Relaxed structures: P42/nmc HfO2(100) on F-43m ScAuSn(110)

3 cells of HfO2(100) on 2 of ScAuSn(110), with [011] along [001]; the film is strained by +4.5% and +2.2% in the plane and −2.8% along its normal. The learned potential PET-MAD placed the film on the substrate, for up to three pairs of terminations. DFT then relaxed up to 6 Å on each side of the interface, with the rest of the substrate held and the rest of the film rigid, and the same atoms of each slab alone.

The interface (20 Au, 33 Hf, 66 O, 20 Sc and 20 Sn atoms), relaxed in r2SCAN+rVV10:
159
Lattice="0 6.4499 0 -9.1215 0 0 0 0 53.76" pbc="T T F"
Sn -6.846 0.13 6.52
Sn -2.285 0.13 6.52
Au -4.562 4.958 6.8
Au -0.001 4.958 6.8
Sc -6.842 3.28 6.851
Sc -2.281 3.28 6.851
Sc -9.12 0.005 9.016
Sc -4.559 0.005 9.016
Au -6.84 1.576 9.043
Au -2.279 1.576 9.043
Sn -4.562 3.204 9.027
Sn -0.001 3.204 9.027
Sn -6.841 0 11.314
Sn -2.28 0 11.314
Sc -6.841 3.225 11.314
Sc -2.28 3.225 11.314
Au -4.561 4.837 11.314
Au 0 4.837 11.314
Sc -4.561 0 13.595
Sc 0 0 13.595
Au -6.841 1.613 13.595
Au -2.28 1.613 13.595
Sn -4.561 3.225 13.595
Sn 0 3.225 13.595
Sn -6.841 0 15.875
Sn -2.28 0 15.875
Sc -6.841 3.225 15.875
Sc -2.28 3.225 15.875
Au -4.561 4.837 15.875
Au 0 4.837 15.875
Sc -4.561 0 18.155
Sc 0 0 18.155
Au -6.841 1.613 18.155
Au -2.28 1.613 18.155
Sn -4.561 3.225 18.155
Sn 0 3.225 18.155
Sn -6.841 0 20.436
Sn -2.28 0 20.436
Sc -6.841 3.225 20.436
Sc -2.28 3.225 20.436
Au -4.561 4.837 20.436
Au 0 4.837 20.436
Sc -4.561 0 22.716
Sc 0 0 22.716
Au -6.841 1.613 22.716
Au -2.28 1.613 22.716
Sn -4.561 3.225 22.716
Sn 0 3.225 22.716
Sc -6.811 3.221 24.993
Sc -2.317 3.293 24.957
Au -9.093 4.826 24.97
Au -4.563 4.904 24.973
Sn -6.878 6.431 24.97
Sn -2.225 6.42 25.08
Sn -0.195 2.987 27.016
Au -6.997 1.569 27.25
Au -2.55 1.683 27.179
Sn -4.738 3.337 27.268
Sc -4.723 0.087 27.44
Sc -8.171 5.554 27.909
O -0.262 6.061 29.324
O -4.457 0.011 29.447
O -7.294 4.649 29.543
Hf -8.146 2.673 29.805
Hf -2.172 0.161 29.863
O -1.123 2.012 29.965
O -6.016 2.566 30.074
Hf -5.033 4.451 30.06
O -2.861 4.557 30.074
Hf -8.334 5.68 31.217
Hf -5.223 1.214 31.322
O -7.775 1.271 31.259
O -3.144 1.285 31.382
Hf -2.1 3.18 31.409
O -9.013 3.697 31.414
O -5.965 5.662 31.522
O -1.243 6.004 31.545
O -4.375 3.427 31.72
O -5.822 1.718 33.152
O -1.107 1.899 33.184
Hf -8.134 2.13 33.236
O -2.348 4.189 33.188
O -8.475 6.264 33.206
Hf -2.109 0.02 33.301
Hf -5.188 4.438 33.314
O -7.128 3.949 33.378
O -4.105 6.189 33.37
Hf -5.032 1.074 34.962
O -7.499 1.339 34.962
O -2.951 1.354 34.961
Hf -1.992 3.224 34.962
O -9.031 3.504 34.961
O -4.459 3.488 34.962
Hf -8.073 5.374 34.962
O -1.419 5.638 34.962
O -5.991 5.654 34.961
Hf -2.033 0.057 36.695
O -5.641 1.945 36.694
O -1.072 1.928 36.694
Hf -8.114 2.207 36.695
O -7.153 4.078 36.694
O -2.6 4.095 36.694
Hf -5.073 4.357 36.695
O -8.681 6.245 36.694
O -4.112 6.228 36.694
Hf -5.032 1.074 38.428
O -7.499 1.339 38.427
O -2.951 1.354 38.427
Hf -1.992 3.224 38.428
O -9.031 3.504 38.427
O -4.459 3.488 38.427
Hf -8.073 5.374 38.428
O -1.419 5.638 38.427
O -5.991 5.654 38.427
Hf -2.033 0.057 40.161
O -5.641 1.945 40.16
O -1.072 1.928 40.16
Hf -8.114 2.207 40.161
O -7.153 4.078 40.16
O -2.6 4.095 40.16
Hf -5.073 4.357 40.161
O -8.681 6.245 40.16
O -4.112 6.228 40.16
Hf -5.032 1.074 41.894
O -7.499 1.339 41.893
O -2.951 1.354 41.893
Hf -1.992 3.224 41.894
O -9.031 3.504 41.893
O -4.459 3.488 41.893
Hf -8.073 5.374 41.894
O -1.419 5.638 41.893
O -5.991 5.654 41.893
Hf -2.104 0.075 43.516
O -1.06 1.864 43.492
Hf -8.184 2.225 43.516
O -7.141 4.014 43.492
Hf -5.144 4.375 43.516
O -4.101 6.164 43.492
O -5.571 1.932 43.682
O -2.531 4.082 43.682
O -8.612 6.232 43.682
O -7.611 1.554 45.39
O -3.12 1.589 45.447
O -4.57 3.704 45.39
O -0.079 3.739 45.447
O -6.16 5.889 45.447
O -1.53 5.854 45.39
Hf -5.294 1.458 45.695
Hf -2.253 3.608 45.695
Hf -8.334 5.758 45.695
Hf -2.309 0.429 46.897
Hf -8.39 2.579 46.897
Hf -5.35 4.729 46.897
O -4.447 0.245 47.201
O -9.089 0.438 47.172
O -1.407 2.395 47.201
O -6.049 2.588 47.172
O -7.487 4.545 47.201
O -3.008 4.738 47.172

The strained slab of P42/nmc HfO2(100) alone (33 Hf and 66 O atoms), relaxed in r2SCAN+rVV10:
99
Lattice="0 6.4499 0 -9.1215 0 0 0 0 30.72" pbc="T T F"
O -4.088 0.139 6.64
O -6.116 2.075 6.621
O -1.046 2.287 6.642
O -3.076 4.222 6.623
O -7.128 4.44 6.642
O -0.037 6.37 6.625
Hf -2.015 0.465 6.896
Hf -8.095 2.618 6.895
Hf -5.054 4.766 6.895
Hf -5.05 1.416 8.169
Hf -2.008 3.565 8.171
Hf -8.088 5.716 8.171
O -7.818 1.436 8.44
O -2.913 1.65 8.355
O -4.78 3.586 8.44
O -8.992 3.801 8.355
O -1.742 5.735 8.442
O -5.951 5.95 8.355
O -5.753 1.838 10.085
O -2.714 3.986 10.085
O -8.793 6.139 10.085
Hf -1.938 0.254 10.235
O -0.969 2.02 10.233
Hf -8.019 2.403 10.235
O -7.05 4.169 10.234
Hf -4.978 4.553 10.235
O -4.009 6.318 10.236
Hf -5.029 1.144 11.876
O -7.496 1.409 11.875
O -2.947 1.425 11.875
Hf -1.988 3.294 11.876
O -9.028 3.575 11.875
O -4.455 3.559 11.875
Hf -8.069 5.444 11.876
O -5.987 5.725 11.875
O -1.415 5.709 11.875
Hf -2.029 0.127 13.609
O -5.637 2.016 13.608
O -1.068 1.998 13.608
Hf -8.11 2.277 13.609
O -7.149 4.148 13.608
O -2.596 4.165 13.608
Hf -5.069 4.427 13.609
O -8.677 6.316 13.608
O -4.109 6.298 13.608
Hf -5.029 1.144 15.342
O -7.496 1.409 15.341
O -2.947 1.425 15.341
Hf -1.988 3.294 15.342
O -9.028 3.575 15.341
O -4.455 3.559 15.341
Hf -8.069 5.444 15.342
O -5.987 5.725 15.341
O -1.415 5.709 15.341
Hf -2.029 0.127 17.075
O -5.637 2.016 17.074
O -1.068 1.998 17.074
Hf -8.11 2.277 17.075
O -7.149 4.148 17.074
O -2.596 4.165 17.074
Hf -5.069 4.427 17.075
O -8.677 6.316 17.074
O -4.109 6.298 17.074
Hf -5.029 1.144 18.807
O -7.496 1.409 18.807
O -2.947 1.425 18.807
Hf -1.988 3.294 18.807
O -9.028 3.575 18.807
O -4.455 3.559 18.807
Hf -8.069 5.444 18.807
O -5.987 5.725 18.807
O -1.415 5.709 18.807
Hf -2.1 0.146 20.43
O -1.056 1.934 20.406
Hf -8.181 2.296 20.43
O -7.138 4.084 20.406
Hf -5.14 4.446 20.43
O -4.097 6.234 20.406
O -5.568 2.002 20.595
O -2.527 4.152 20.595
O -8.608 6.302 20.595
O -7.607 1.625 22.304
O -4.567 3.775 22.304
O -1.526 5.924 22.304
O -3.116 1.659 22.361
O -0.076 3.809 22.361
O -6.157 5.959 22.361
Hf -5.29 1.528 22.609
Hf -2.249 3.678 22.609
Hf -8.33 5.828 22.609
Hf -2.305 0.499 23.811
Hf -8.386 2.649 23.811
Hf -5.346 4.799 23.811
O -4.443 0.316 24.115
O -9.086 0.509 24.086
O -1.403 2.466 24.115
O -6.045 2.659 24.086
O -7.484 4.616 24.115
O -3.005 4.809 24.086
